Relaxed structures: F-43m ZnS(110) on F-43m BP(110)

2 cells of ZnS(110) on 3 of BP(110), with [001] along [1-1-2]; the film is strained by +3.2% and +3.2% in the plane and −2.1% along its normal. The learned potential PET-MAD placed the film on the substrate, for up to three pairs of terminations. DFT then relaxed up to 6 Å on each side of the interface, with the rest of the substrate held and the rest of the film rigid, and the same atoms of each slab alone.

The interface (42 B, 42 P, 20 S and 20 Zn atoms), relaxed in r2SCAN+rVV10:
124
Lattice="3.201 4.527 0 -6.4021 4.527 0 0 0 53.76" pbc="T T F"
P 0 1.087 7.14
P -3.201 5.614 7.14
P 0 5.614 7.14
B -1.599 2.029 7.611
B -4.801 6.556 7.611
B -1.599 6.556 7.611
B 0 0.004 8.859
P -4.801 3.427 8.882
P -1.6 3.427 8.882
P 1.601 3.427 8.882
B -3.201 4.531 8.859
B 0 4.531 8.859
P 0.001 1.128 10.479
B -1.599 2.262 10.492
P -3.2 5.655 10.479
P 0.001 5.655 10.479
B -4.801 6.789 10.492
B -1.6 6.789 10.492
B 0 0 12.085
P -4.802 3.395 12.085
P -1.601 3.395 12.085
P 1.601 3.395 12.085
B -3.201 4.527 12.085
B 0 4.527 12.085
P 0 1.132 13.686
B -1.6 2.264 13.686
B 1.6 2.263 13.686
P -3.201 5.659 13.686
P 0 5.659 13.686
B -1.601 6.79 13.686
B 0 0 15.287
P -4.802 3.395 15.287
P -1.601 3.395 15.287
P 1.601 3.395 15.287
B -3.201 4.527 15.287
B 0 4.527 15.287
P 0 1.132 16.887
B -1.6 2.264 16.887
B 1.6 2.263 16.887
P -3.201 5.659 16.887
P 0 5.659 16.887
B -1.601 6.79 16.887
B 0 0 18.488
P -4.802 3.395 18.488
P -1.601 3.395 18.488
P 1.601 3.395 18.488
B -3.201 4.527 18.488
B 0 4.527 18.488
P 0 1.132 20.088
B -1.6 2.264 20.088
B 1.6 2.263 20.088
P -3.201 5.659 20.088
P 0 5.659 20.088
B -1.601 6.79 20.088
B 0 0 21.689
P -4.802 3.395 21.689
P -1.601 3.395 21.689
P 1.601 3.395 21.689
B -3.201 4.527 21.689
B 0 4.527 21.689
P -0.002 1.132 23.31
B -1.596 2.272 23.294
P -3.199 5.655 23.284
P 0.006 5.666 23.279
B -4.799 6.788 23.295
B -1.602 6.789 23.28
P -4.806 3.401 24.87
P -1.577 3.403 24.902
P 1.596 3.388 24.902
B -3.204 4.529 24.887
B 0.022 4.531 24.865
B 3.196 4.523 24.931
P 0.039 5.698 26.423
B -1.596 6.748 26.42
B -1.566 2.29 26.531
B 1.57 2.29 26.523
P -3.233 5.667 26.481
P 0.026 1.092 26.589
B -0.059 4.673 28.035
P -1.47 7.825 27.995
P -1.613 3.536 28.08
B -3.25 4.564 28.073
P 1.54 3.361 28.211
B -3.195 8.86 28.23
S -0.589 6.206 29.358
Zn -3.97 5.826 29.57
S 0.099 0.564 30.009
Zn -0.868 2.607 29.977
Zn 2.241 3.869 31.717
Zn -1.064 5.989 31.675
S -0.13 3.844 31.774
S -3.356 6.23 31.778
S -3.376 2.741 33.462
Zn -4.212 4.968 33.54
S -0.165 0.516 33.578
Zn -1.017 2.699 33.594
S -0.169 3.892 35.4
Zn 2.208 3.858 35.4
Zn -0.993 6.122 35.4
S -3.37 6.156 35.4
S -0.169 0.497 37.26
Zn -0.993 2.726 37.26
S -3.37 2.761 37.26
Zn -4.194 4.99 37.26
S -0.169 3.892 39.119
Zn 2.208 3.858 39.119
Zn -0.993 6.122 39.119
S -3.37 6.156 39.119
S -0.169 0.497 40.979
Zn -0.993 2.726 40.979
S -3.37 2.761 40.979
Zn -4.194 4.99 40.979
Zn 2.202 3.848 42.812
Zn -0.999 6.112 42.812
S -0.179 3.877 42.852
S -3.38 6.141 42.852
S -0.174 0.493 44.696
S -3.375 2.756 44.696
Zn -1.001 2.719 44.765
Zn -4.202 4.982 44.765
Zn 1.978 3.54 46.101
Zn -1.223 5.803 46.101
S -0.211 3.839 46.631
S -3.411 6.102 46.631

The strained slab of F-43m ZnS(110) alone (20 S and 20 Zn atoms), relaxed in r2SCAN+rVV10:
40
Lattice="3.201 4.527 0 -6.4021 4.527 0 0 0 30.24" pbc="T T F"
S -0.183 0.467 6.679
S -3.383 2.73 6.679
Zn -1.194 2.432 7.205
Zn -4.396 4.694 7.207
Zn 2.23 3.874 8.545
Zn -0.971 6.137 8.545
S -0.144 3.912 8.613
S -3.345 6.175 8.614
S -0.147 0.507 10.46
Zn -0.968 2.74 10.495
S -3.348 2.77 10.46
Zn -4.169 5.004 10.495
S -0.133 3.916 12.331
Zn 2.244 3.881 12.331
Zn -0.957 6.145 12.331
S -3.334 6.179 12.331
S -0.133 0.52 14.19
Zn -0.957 2.749 14.19
S -3.334 2.784 14.19
Zn -4.158 5.013 14.19
S -0.133 3.916 16.05
Zn 2.244 3.881 16.05
Zn -0.957 6.145 16.05
S -3.334 6.179 16.05
S -0.133 0.52 17.909
Zn -0.957 2.749 17.909
S -3.334 2.784 17.909
Zn -4.158 5.013 17.909
Zn 2.237 3.871 19.743
Zn -0.963 6.135 19.743
S -0.143 3.9 19.782
S -3.344 6.164 19.782
S -0.138 0.516 21.626
S -3.339 2.779 21.626
Zn -0.965 2.742 21.696
Zn -4.166 5.005 21.696
Zn 2.014 3.563 23.031
Zn -1.187 5.826 23.031
S -0.175 3.862 23.561
S -3.376 6.125 23.561
